Relaxed crystal structures

Y3GeSe2 (Immm), relaxed in r2SCAN:
{"group": "Immm", "cell": {"a": 4.12, "b": 5.79, "c": 12.386}, "sites": [["Y", "2a", 0, 0, 0], ["Y", "4i", 0, 0, 0.3422], ["Ge", "2d", 0.5, 0, 0.5], ["Se", "4j", 0.5, 0, 0.169]]}

Y3RuGe2 (Pnma), relaxed in r2SCAN:
{"group": "Pnma", "cell": {"a": 11.731, "b": 4.185, "c": 11.241}, "sites": [["Y", "4c", 0.0562, 0.25, 0.1277], ["Y", "4c", 0.2252, 0.25, 0.7965], ["Y", "4c", 0.3789, 0.25, 0.0538], ["Ru", "4c", 0.1305, 0.25, 0.3673], ["Ge", "4c", 0.3097, 0.25, 0.4962], ["Ge", "4c", 0.4898, 0.25, 0.8123]]}

Y3RuGe2 (Pnma), relaxed in PBEsol:
{"group": "Pnma", "cell": {"a": 11.619, "b": 4.144, "c": 11.086}, "sites": [["Y", "4c", 0.0546, 0.25, 0.1271], ["Y", "4c", 0.2246, 0.25, 0.7962], ["Y", "4c", 0.3783, 0.25, 0.0553], ["Ru", "4c", 0.1297, 0.25, 0.369], ["Ge", "4c", 0.3101, 0.25, 0.4982], ["Ge", "4c", 0.4894, 0.25, 0.8118]]}

YRhGa3Ge (I4mm), relaxed in r2SCAN:
{"group": "I4mm", "cell": {"a": 4.25, "c": 24.384}, "sites": [["Y", "2a", 0, 0, 0], ["Y", "2a", 0, 0, 0.2917], ["Rh", "2a", 0, 0, 0.1408], ["Rh", "2a", 0, 0, 0.8617], ["Ga", "4b", 0, 0.5, 0.0863], ["Ga", "4b", 0, 0.5, 0.196], ["Ga", "4b", 0, 0.5, 0.4071], ["Ge", "2a", 0, 0, 0.4984], ["Ge", "2a", 0, 0, 0.7653]]}

YRhGa3Ge (I4/mmm), relaxed in r2SCAN:
{"group": "I4/mmm", "cell": {"a": 4.143, "c": 24.664}, "sites": [["Y", "4e", 0, 0, 0.1535], ["Rh", "2a", 0, 0, 0], ["Rh", "2b", 0, 0, 0.5], ["Ga", "8g", 0, 0.5, 0.0629], ["Ga", "4d", 0, 0.5, 0.25], ["Ge", "4e", 0, 0, 0.3417]]}

YRhGa3Ge (I4/mmm), no spin, relaxed in r2SCAN:
{"group": "I4/mmm", "cell": {"a": 4.186, "c": 25.893}, "sites": [["Y", "4e", 0, 0, 0.1551], ["Rh", "4e", 0, 0, 0.3028], ["Ga", "8g", 0, 0.5, 0.0476], ["Ga", "4d", 0, 0.5, 0.25], ["Ge", "4e", 0, 0, 0.3929]]}

LiOsGe4 (I4/mcm), relaxed in r2SCAN:
{"group": "I4/mcm", "cell": {"a": 6.148, "c": 10.097}, "sites": [["Li", "4c", 0, 0, 0], ["Os", "4a", 0, 0, 0.25], ["Ge", "16l", 0.1492, 0.6492, 0.1388]]}

Ce3GeTe2 (C2/m), relaxed in r2SCAN:
{"group": "C2/m", "cell": {"a": 7.785, "b": 13.429, "c": 7.846, "beta": 109.22}, "sites": [["Ce", "4i", 0.2747, 0, 0.7729], ["Ce", "8j", 0.2477, 0.3253, 0.7689], ["Ge", "4g", 0, 0.3328, 0], ["Te", "2a", 0, 0, 0], ["Te", "2d", 0, 0.5, 0.5], ["Te", "4h", 0, 0.1607, 0.5]]}

YRhGa3Ge (Cmcm), relaxed in r2SCAN:
{"group": "Cmcm", "cell": {"a": 4.232, "b": 15.273, "c": 6.623}, "sites": [["Y", "4c", 0, 0.1222, 0.25], ["Rh", "4c", 0, 0.7821, 0.25], ["Ga", "8f", 0, 0.3187, 0.0484], ["Ga", "4b", 0, 0.5, 0], ["Ge", "4c", 0, 0.9374, 0.25]]}
